Relaxed structures: P41212 SiO2(001) on P42/nmc HfO2(100)

3 cells of SiO2(001) on 4 of HfO2(100), with [110] along [010]; the film is strained by +1.8% and −1.9% in the plane and −0.3% along its normal. The learned potential PET-MAD placed the film on the substrate, for up to three pairs of terminations. DFT then relaxed up to 6 Å on each side of the interface, with the rest of the substrate held and the rest of the film rigid, and the same atoms of each slab alone.

The interface (44 Hf, 154 O and 33 Si atoms), relaxed in r2SCAN+rVV10:
231
Lattice="-7.1284 0 0 -3.5642 -10.3046 0 0 0 51.2" pbc="T T F"
O -8.911 -9.394 6.883
O -5.346 -9.394 6.883
O -8.912 -6.962 6.948
O -5.348 -6.962 6.948
O -5.346 -4.242 6.883
O -1.782 -4.242 6.883
O -5.348 -1.81 6.948
O -1.783 -1.81 6.948
Hf -7.129 -8.258 7.223
Hf -3.565 -8.258 7.223
Hf -7.129 -3.106 7.223
Hf -3.565 -3.106 7.223
Hf -8.91 -5.628 8.487
Hf -5.346 -5.628 8.487
Hf -5.346 -0.476 8.487
Hf -1.782 -0.476 8.487
O -7.127 -9.611 8.735
O -3.563 -9.611 8.735
O -7.127 -4.459 8.735
O -3.563 -4.459 8.735
O -7.129 -6.992 8.781
O -3.565 -6.992 8.781
O -7.129 -1.839 8.781
O -3.565 -1.839 8.781
O -8.912 -6.169 10.548
O -5.348 -6.169 10.548
O -5.348 -1.017 10.548
O -1.784 -1.017 10.548
O -8.91 -8.737 10.704
O -5.346 -8.737 10.704
Hf -7.126 -7.782 10.714
Hf -3.562 -7.782 10.714
O -5.346 -3.585 10.704
O -1.782 -3.585 10.704
Hf -7.126 -2.63 10.714
Hf -3.562 -2.63 10.714
O -7.128 -9.266 12.387
O -3.564 -9.266 12.387
O -7.128 -6.69 12.387
O -3.564 -6.69 12.387
Hf -5.346 -5.152 12.387
Hf -1.782 -5.152 12.387
O -7.128 -4.114 12.387
O -3.564 -4.114 12.387
O -7.129 -1.538 12.387
O -3.564 -1.538 12.387
Hf -5.346 0 12.387
Hf -1.782 0 12.387
O -8.911 -8.767 14.169
O -5.346 -8.767 14.169
Hf -7.128 -7.729 14.169
Hf -3.564 -7.729 14.169
O -8.911 -6.191 14.169
O -5.346 -6.191 14.169
O -5.346 -3.615 14.169
O -1.782 -3.615 14.169
Hf -7.128 -2.576 14.169
Hf -3.564 -2.576 14.169
O -5.346 -1.038 14.169
O -1.782 -1.038 14.169
O -7.128 -9.266 15.951
O -3.564 -9.266 15.951
O -7.128 -6.69 15.951
O -3.564 -6.69 15.951
Hf -5.346 -5.152 15.951
Hf -1.782 -5.152 15.951
O -7.128 -4.114 15.951
O -3.564 -4.114 15.951
O -7.129 -1.538 15.951
O -3.564 -1.538 15.951
Hf -5.346 0 15.951
Hf -1.782 0 15.951
O -8.911 -8.767 17.733
O -5.346 -8.767 17.733
Hf -7.128 -7.729 17.733
Hf -3.564 -7.729 17.733
O -8.911 -6.191 17.733
O -5.346 -6.191 17.733
O -5.346 -3.615 17.733
O -1.782 -3.615 17.733
Hf -7.128 -2.576 17.733
Hf -3.564 -2.576 17.733
O -5.346 -1.038 17.733
O -1.782 -1.038 17.733
O -7.128 -9.266 19.516
O -3.564 -9.266 19.516
O -7.128 -6.69 19.516
O -3.564 -6.69 19.516
Hf -5.346 -5.152 19.516
Hf -1.782 -5.152 19.516
O -7.128 -4.114 19.516
O -3.564 -4.114 19.516
O -7.129 -1.538 19.516
O -3.564 -1.538 19.516
Hf -5.346 0 19.516
Hf -1.782 0 19.516
O -5.317 -8.725 21.107
O -1.829 -3.518 21.091
Hf -3.619 -7.716 21.236
O -5.337 -1.058 21.224
Hf -7.076 -7.679 21.303
O -8.758 -6.171 21.293
O -5.458 -6.215 21.309
Hf -7.125 -2.648 21.311
Hf -3.595 -2.583 21.293
O -5.32 -3.65 21.351
O -8.953 -8.789 21.505
O -1.807 -1.028 21.457
O -3.523 -6.536 22.839
Hf -8.924 -10.264 23.004
O -7.374 -4.022 23.014
O -6.856 -9.208 23.08
O -7.152 -6.596 23.178
O -6.897 -1.516 23.175
O -3.864 -1.442 23.219
Hf -8.96 -5.468 23.296
Hf -5.242 -5.455 23.278
O -3.409 -4.049 23.317
Hf -1.831 -0.311 23.315
O -3.778 -9.305 23.376
O -5.143 -6.906 24.622
Hf -7.19 -2.899 24.706
O -1.857 -1.775 24.743
O -8.688 -9.294 24.754
Hf -7.178 -7.859 24.792
O -5.47 -4.017 24.767
O -9.109 -6.877 24.852
Hf -3.832 -2.746 24.87
Hf -3.433 -8.294 25.138
O -8.557 -4.455 25.209
O -5.563 -1.644 25.573
O -5.529 -9.097 25.674
O -10.312 -9.754 26.6
O -6.946 -7.294 26.735
O -3.263 -3.363 26.676
Si -1.951 -4.273 26.755
Si -5.701 -0.618 26.874
Si -5.649 -8.175 27.047
O -4.199 -7.323 27.132
O -7.742 -3.407 27.209
O -4.188 -0.144 27.276
O -2.257 -5.571 27.664
O -6.154 -1.592 28.12
Si -3.248 -6.672 28.32
O -5.795 -9.021 28.402
Si -6.85 -2.983 28.516
Si -6.905 -10.182 28.625
O -9.499 -7.862 28.939
O -5.869 -4.208 28.858
O -2.52 -1.19 29.055
O -4.201 -6.081 29.479
O -7.874 -9.716 29.831
O -7.776 -2.793 29.825
Si -5.057 -4.856 30.097
Si -8.654 -8.358 30.221
Si -1.519 -1.512 30.281
O -4.029 -3.735 30.645
O -0.529 -0.292 30.648
O -7.639 -7.192 30.664
O -5.999 -5.336 31.327
O -9.6 -8.689 31.478
O -2.4 -1.863 31.576
Si -3.656 -9.683 31.908
Si -7.22 -6.249 31.908
Si -3.656 -2.814 31.908
O -4.91 -8.775 32.355
O -8.474 -5.34 32.355
O -4.91 -1.905 32.355
O -6.779 -7.145 33.174
O -3.215 -3.71 33.174
O -6.779 -0.275 33.174
Si -5.833 -8.372 33.616
Si -2.268 -4.937 33.616
Si -5.833 -1.502 33.616
O -6.795 -9.59 34.053
O -3.231 -6.155 34.053
O -6.795 -2.721 34.053
O -4.913 -7.973 34.882
O -8.477 -4.538 34.882
O -4.913 -1.103 34.882
Si -3.665 -7.05 35.324
Si -7.23 -3.615 35.324
Si -3.665 -0.18 35.324
O -9.538 -7.957 35.77
O -5.974 -4.522 35.77
O -2.41 -1.088 35.77
O -7.67 -9.588 36.59
O -4.106 -6.154 36.59
O -7.67 -2.719 36.59
Si -8.618 -8.361 37.032
Si -5.053 -4.926 37.032
Si -1.489 -1.492 37.032
O -7.657 -7.142 37.47
O -4.093 -3.707 37.47
O -0.529 -0.272 37.47
O -9.536 -8.76 38.298
O -5.972 -5.325 38.298
O -2.408 -1.891 38.298
Si -3.656 -9.683 38.74
Si -7.22 -6.249 38.74
Si -3.656 -2.814 38.74
O -4.91 -8.775 39.188
O -8.474 -5.34 39.188
O -4.91 -1.905 39.188
O -6.794 -7.153 40.011
O -3.23 -3.718 40.011
O -6.794 -0.284 40.011
Si -5.834 -8.376 40.446
Si -2.27 -4.941 40.446
Si -5.834 -1.506 40.446
O -6.767 -9.622 40.872
O -3.203 -6.187 40.872
O -6.767 -2.752 40.872
O -4.938 -7.952 41.72
O -8.502 -4.517 41.72
O -4.938 -1.082 41.72
Si -3.679 -7.051 42.159
Si -7.243 -3.616 42.159
Si -3.679 -0.181 42.159
O -9.602 -8.021 42.626
O -6.038 -4.586 42.626
O -2.474 -1.151 42.626
O -7.626 -9.484 43.369
O -4.062 -6.049 43.369
O -7.626 -2.614 43.369
Si -8.285 -8.034 43.545
Si -4.721 -4.599 43.545
Si -1.157 -1.165 43.545
O -4.135 -10.293 44.292
O -7.699 -6.858 44.292
O -4.135 -3.423 44.292

The strained slab of P41212 SiO2(001) alone (66 O and 33 Si atoms), relaxed in r2SCAN+rVV10:
99
Lattice="-7.1284 0 0 -3.5642 -10.3046 0 0 0 33.6" pbc="T T F"
O -5.462 -8.975 7.38
Si -4.805 -8.738 8.723
O -3.587 -3.364 8.862
O -3.496 -9.864 9.031
O -4.092 -7.308 9.148
Si -2.35 -4.115 9.3
O -7.959 -3.583 9.32
Si -5.877 -0.454 9.418
O -4.363 -0.045 9.368
O -2.299 -5.563 9.976
O -6.109 -1.888 10.007
O -5.734 -8.981 10.104
Si -3.313 -6.764 10.417
Si -6.797 -10.07 10.535
Si -6.94 -3.197 10.509
O -5.956 -4.38 10.932
O -9.523 -7.963 11.01
O -2.464 -1.122 10.983
O -4.231 -6.2 11.637
O -7.692 -9.635 11.828
O -7.783 -2.783 11.829
Si -5.066 -4.929 12.169
Si -8.605 -8.375 12.261
Si -1.534 -1.494 12.251
O -7.646 -7.159 12.673
O -4.058 -3.753 12.666
O -0.527 -0.289 12.651
O -5.991 -5.331 13.437
O -9.533 -8.773 13.518
O -2.432 -1.859 13.533
Si -3.659 -9.694 13.932
Si -7.223 -6.259 13.932
Si -3.659 -2.824 13.932
O -4.913 -8.785 14.379
O -8.477 -5.35 14.379
O -4.913 -1.916 14.379
O -6.782 -7.155 15.198
O -3.218 -3.72 15.198
O -6.782 -0.285 15.198
Si -5.836 -8.382 15.64
Si -2.271 -4.947 15.64
Si -5.836 -1.512 15.64
O -6.798 -9.601 16.077
O -3.233 -6.166 16.077
O -6.798 -2.731 16.077
O -4.916 -7.983 16.906
O -8.48 -4.548 16.906
O -4.916 -1.113 16.906
Si -3.668 -7.06 17.348
Si -7.233 -3.625 17.348
Si -3.668 -0.19 17.348
O -9.541 -7.968 17.794
O -5.977 -4.533 17.794
O -2.413 -1.098 17.794
O -7.673 -9.599 18.614
O -4.109 -6.164 18.614
O -7.673 -2.729 18.614
Si -8.621 -8.372 19.056
Si -5.056 -4.937 19.056
Si -1.492 -1.502 19.056
O -7.66 -7.152 19.494
O -4.096 -3.717 19.494
O -0.532 -0.282 19.494
O -9.539 -8.771 20.322
O -5.975 -5.336 20.322
O -2.411 -1.901 20.322
Si -3.659 -9.694 20.764
Si -7.223 -6.259 20.764
Si -3.659 -2.824 20.764
O -4.913 -8.785 21.212
O -8.477 -5.35 21.212
O -4.913 -1.916 21.212
O -6.797 -7.164 22.035
O -3.233 -3.729 22.035
O -6.797 -0.294 22.035
Si -5.837 -8.386 22.47
Si -2.273 -4.951 22.47
Si -5.837 -1.516 22.47
O -6.77 -9.633 22.896
O -3.206 -6.198 22.896
O -6.77 -2.763 22.896
O -4.941 -7.962 23.744
O -8.505 -4.527 23.744
O -4.941 -1.092 23.744
Si -3.682 -7.061 24.183
Si -7.246 -3.626 24.183
Si -3.682 -0.192 24.183
O -9.605 -8.031 24.649
O -6.041 -4.596 24.649
O -2.477 -1.161 24.649
O -7.629 -9.494 25.393
O -4.065 -6.059 25.393
O -7.629 -2.624 25.393
Si -8.288 -8.045 25.569
Si -4.724 -4.61 25.569
Si -1.16 -1.175 25.569
O -4.138 -10.303 26.316
O -7.702 -6.868 26.316
O -4.138 -3.433 26.316

The interface (44 Hf, 154 O and 33 Si atoms), relaxed in r2SCAN+rVV10:
231
Lattice="-7.1284 0 0 -3.5642 -10.3046 0 0 0 51.2" pbc="T T F"
O -8.911 -9.394 6.604
O -5.346 -9.394 6.604
O -5.346 -4.242 6.604
O -1.782 -4.242 6.604
O -8.912 -6.962 6.669
O -5.348 -6.962 6.669
O -5.348 -1.81 6.669
O -1.783 -1.81 6.669
Hf -7.129 -8.258 6.944
Hf -3.565 -8.258 6.944
Hf -7.129 -3.106 6.944
Hf -3.565 -3.106 6.944
Hf -8.91 -5.628 8.209
Hf -5.346 -5.628 8.209
Hf -5.346 -0.476 8.209
Hf -1.782 -0.476 8.209
O -7.127 -9.611 8.456
O -3.563 -9.611 8.456
O -7.129 -6.992 8.503
O -3.565 -6.992 8.503
O -7.127 -4.459 8.456
O -3.563 -4.459 8.456
O -7.129 -1.839 8.503
O -3.565 -1.839 8.503
O -8.912 -6.169 10.269
O -5.348 -6.169 10.269
O -5.348 -1.017 10.269
O -1.784 -1.017 10.269
O -8.91 -8.737 10.425
O -5.346 -8.737 10.425
Hf -7.126 -7.782 10.435
Hf -3.562 -7.782 10.435
O -5.346 -3.585 10.425
O -1.782 -3.585 10.425
Hf -7.126 -2.63 10.435
Hf -3.562 -2.63 10.435
O -7.128 -9.266 12.108
O -3.564 -9.266 12.108
O -7.128 -6.69 12.108
O -3.564 -6.69 12.108
Hf -5.346 -5.152 12.108
Hf -1.782 -5.152 12.108
O -7.128 -4.114 12.108
O -3.564 -4.114 12.108
O -7.129 -1.538 12.108
O -3.564 -1.538 12.108
Hf -5.346 0 12.108
Hf -1.782 0 12.108
O -8.911 -8.767 13.891
O -5.346 -8.767 13.891
Hf -7.128 -7.729 13.891
Hf -3.564 -7.729 13.891
O -8.911 -6.191 13.891
O -5.346 -6.191 13.891
O -5.346 -3.615 13.891
O -1.782 -3.615 13.891
Hf -7.128 -2.576 13.891
Hf -3.564 -2.576 13.891
O -5.346 -1.038 13.891
O -1.782 -1.038 13.891
O -7.128 -9.266 15.673
O -3.564 -9.266 15.673
O -7.128 -6.69 15.673
O -3.564 -6.69 15.673
Hf -5.346 -5.152 15.673
Hf -1.782 -5.152 15.673
O -7.128 -4.114 15.673
O -3.564 -4.114 15.673
O -7.129 -1.538 15.673
O -3.564 -1.538 15.673
Hf -5.346 0 15.673
Hf -1.782 0 15.673
O -8.911 -8.767 17.455
O -5.346 -8.767 17.455
Hf -7.128 -7.729 17.455
Hf -3.564 -7.729 17.455
O -8.911 -6.191 17.455
O -5.346 -6.191 17.455
O -5.346 -3.615 17.455
O -1.782 -3.615 17.455
Hf -7.128 -2.576 17.455
Hf -3.564 -2.576 17.455
O -5.346 -1.038 17.455
O -1.782 -1.038 17.455
O -7.128 -9.266 19.237
O -3.564 -9.266 19.237
O -7.128 -6.69 19.237
O -3.564 -6.69 19.237
Hf -5.346 -5.152 19.237
Hf -1.782 -5.152 19.237
O -7.128 -4.114 19.237
O -3.564 -4.114 19.237
O -7.129 -1.538 19.237
O -3.564 -1.538 19.237
Hf -5.346 0 19.237
Hf -1.782 0 19.237
O -5.336 -8.732 20.936
O -1.785 -3.549 20.866
Hf -7.099 -7.749 20.986
Hf -3.579 -7.724 21.015
O -5.313 -6.167 21.006
Hf -7.15 -2.555 21.011
Hf -3.581 -2.637 20.961
O -5.381 -1.04 20.956
O -8.892 -8.777 21.069
O -8.944 -6.205 21.083
O -5.393 -3.643 21.091
O -1.721 -1.016 21.094
O -3.535 -9.332 22.734
O -3.552 -4.179 22.689
O -3.752 -1.59 22.741
O -7.074 -9.319 22.765
O -6.935 -6.76 22.826
O -7.287 -4.223 22.782
Hf -5.307 -0.091 22.804
O -3.749 -6.713 22.934
Hf -5.399 -5.171 22.862
O -6.861 -1.592 22.916
Hf -1.871 -5.389 23.013
Hf -1.737 -0.079 22.957
Hf -7.101 -7.94 24.449
O -5.399 -3.704 24.421
Hf -3.576 -2.751 24.357
O -1.81 -1.469 24.38
O -8.826 -9.123 24.547
O -5.299 -8.927 24.5
Hf -3.357 -8.018 24.49
O -8.833 -6.661 24.545
Hf -7.355 -2.901 24.454
O -1.971 -4 24.568
O -5.664 -6.323 25.072
O -4.886 -1.2 25.061
O -3.774 -7.663 26.385
O -7.732 -2.917 26.399
Si -5.12 -6.804 26.544
Si -4.602 -0.989 26.641
O -3.32 -2.107 26.713
O -6.416 -7.741 26.982
O -7.664 -9.872 27.222
Si -1.95 -2.915 27.264
O -5.977 -1.229 27.448
O -2.556 -4.378 27.49
O -4.779 -5.746 27.722
Si -6.814 -8.842 28.143
Si -3.4 -5.322 28.479
O -1.335 -2.243 28.599
O -5.585 -9.705 28.741
Si -6.858 -1.864 28.658
O -2.363 -6.464 28.933
O -5.94 -3.117 29.087
O -7.533 -8.055 29.37
O -3.864 -4.563 29.826
O -7.021 -0.76 29.83
Si -4.75 -10.109 30.08
Si -8.388 -6.833 30.06
Si -4.846 -3.364 30.244
O -3.998 -8.769 30.515
O -7.42 -5.598 30.546
O -3.928 -2.08 30.552
O -2.171 -0.332 31.258
O -9.195 -7.288 31.388
O -5.698 -3.725 31.553
Si -3.419 -8.079 31.822
Si -6.983 -4.644 31.822
Si -3.419 -1.209 31.822
O -4.674 -7.17 32.27
O -8.238 -3.735 32.27
O -4.674 -0.3 32.27
O -10.107 -8.975 33.089
O -6.543 -5.54 33.089
O -2.978 -2.105 33.089
Si -9.161 -10.202 33.53
Si -5.596 -6.767 33.53
Si -2.032 -3.332 33.53
O -6.558 -7.985 33.968
O -2.994 -4.551 33.968
O -6.558 -1.116 33.968
O -8.241 -9.803 34.796
O -4.676 -6.368 34.796
O -1.112 -2.933 34.796
Si -6.993 -8.88 35.239
Si -3.429 -5.445 35.239
Si -6.993 -2.01 35.239
O -5.738 -9.787 35.684
O -9.302 -6.353 35.684
O -5.738 -2.918 35.684
O -7.434 -7.984 36.505
O -3.87 -4.549 36.505
O -7.434 -1.114 36.505
Si -4.817 -10.191 36.947
Si -8.381 -6.756 36.947
Si -4.817 -3.322 36.947
O -3.857 -8.972 37.384
O -7.421 -5.537 37.384
O -3.857 -2.102 37.384
O -9.3 -7.155 38.213
O -5.736 -3.72 38.213
O -2.172 -0.286 38.213
Si -3.419 -8.079 38.655
Si -6.983 -4.644 38.655
Si -3.419 -1.209 38.655
O -4.674 -7.17 39.103
O -8.238 -3.735 39.103
O -4.674 -0.3 39.103
O -10.105 -8.97 39.927
O -6.541 -5.535 39.927
O -2.977 -2.101 39.927
Si -9.155 -10.198 40.365
Si -5.59 -6.763 40.365
Si -2.026 -3.328 40.365
O -6.524 -7.991 40.824
O -2.96 -4.557 40.824
O -6.524 -1.122 40.824
O -8.235 -9.786 41.624
O -4.671 -6.351 41.624
O -1.107 -2.916 41.624
Si -6.986 -8.872 42.091
Si -3.421 -5.437 42.091
Si -6.986 -2.002 42.091
O -5.726 -9.766 42.558
O -9.29 -6.331 42.558
O -5.726 -2.896 42.558
O -7.511 -7.982 43.338
O -3.946 -4.547 43.338
O -7.51 -1.112 43.338
Si -9.009 -7.488 43.647
Si -5.445 -4.053 43.647
Si -1.881 -0.618 43.647
O -2.903 -8.059 44.598
O -6.468 -4.624 44.598
O -2.903 -1.189 44.598

The strained slab of P41212 SiO2(001) alone (66 O and 33 Si atoms), relaxed in r2SCAN+rVV10:
99
Lattice="-7.1284 0 0 -3.5642 -10.3046 0 0 0 33.6" pbc="T T F"
O -4.733 -6.981 7.11
Si -5.268 -7.009 8.517
O -0.899 -2.577 8.738
O -6.597 -7.744 9.048
O -6.065 -1.378 9.082
O -3.006 -4.379 9.216
O -3.353 -1.818 9.389
Si -4.641 -0.95 9.453
Si -2.216 -3.016 9.552
O -8.055 -9.728 9.772
O -4.638 -6.356 9.84
Si -7.163 -2.225 10.188
Si -6.901 -8.711 10.305
Si -3.438 -5.416 10.38
O -5.619 -9.588 10.665
O -9.316 -6.349 10.767
O -5.894 -3.131 10.786
O -1.432 -3.009 10.967
O -7.269 -0.917 11.224
O -7.47 -7.981 11.605
O -3.955 -4.613 11.683
Si -4.73 -10.19 11.885
Si -8.393 -6.726 12.033
Si -4.912 -3.353 12.044
O -3.824 -8.973 12.433
O -7.385 -5.536 12.418
O -4 -2.055 12.4
O -2.159 -0.375 13.088
O -9.317 -7.108 13.293
O -5.752 -3.671 13.37
Si -3.432 -8.065 13.687
Si -6.996 -4.63 13.687
Si -3.432 -1.195 13.687
O -4.686 -7.157 14.135
O -8.251 -3.722 14.135
O -4.687 -0.287 14.135
O -10.12 -8.961 14.954
O -6.556 -5.526 14.954
O -2.991 -2.091 14.954
Si -9.173 -10.188 15.396
Si -5.609 -6.754 15.396
Si -2.045 -3.319 15.396
O -6.571 -7.972 15.833
O -3.007 -4.537 15.833
O -6.571 -1.102 15.833
O -8.254 -9.789 16.661
O -4.689 -6.354 16.661
O -1.125 -2.92 16.661
Si -7.006 -8.866 17.104
Si -3.442 -5.431 17.104
Si -7.006 -1.997 17.104
O -5.751 -9.774 17.549
O -9.315 -6.339 17.549
O -5.751 -2.904 17.549
O -7.447 -7.97 18.37
O -3.883 -4.535 18.37
O -7.447 -1.1 18.37
Si -4.83 -10.178 18.812
Si -8.394 -6.743 18.812
Si -4.83 -3.308 18.812
O -3.869 -8.958 19.249
O -7.434 -5.523 19.249
O -3.869 -2.088 19.249
O -9.313 -7.142 20.078
O -5.749 -3.707 20.078
O -2.185 -0.272 20.078
Si -3.432 -8.065 20.52
Si -6.996 -4.63 20.52
Si -3.432 -1.195 20.52
O -4.686 -7.157 20.968
O -8.251 -3.722 20.968
O -4.687 -0.287 20.968
O -10.118 -8.957 21.792
O -6.554 -5.522 21.792
O -2.99 -2.087 21.792
Si -9.168 -10.184 22.23
Si -5.603 -6.75 22.23
Si -2.039 -3.315 22.23
O -6.537 -7.978 22.689
O -2.973 -4.543 22.689
O -6.537 -1.108 22.689
O -8.248 -9.773 23.489
O -4.684 -6.338 23.489
O -1.119 -2.903 23.489
Si -6.999 -8.858 23.956
Si -3.434 -5.423 23.956
Si -6.999 -1.988 23.956
O -5.739 -9.753 24.423
O -9.303 -6.318 24.423
O -5.739 -2.883 24.423
O -7.524 -7.969 25.203
O -3.959 -4.534 25.203
O -0.395 -1.099 25.203
Si -9.022 -7.474 25.512
Si -5.458 -4.039 25.512
Si -1.894 -0.605 25.512
O -2.916 -8.046 26.463
O -6.481 -4.611 26.463
O -2.916 -1.176 26.463
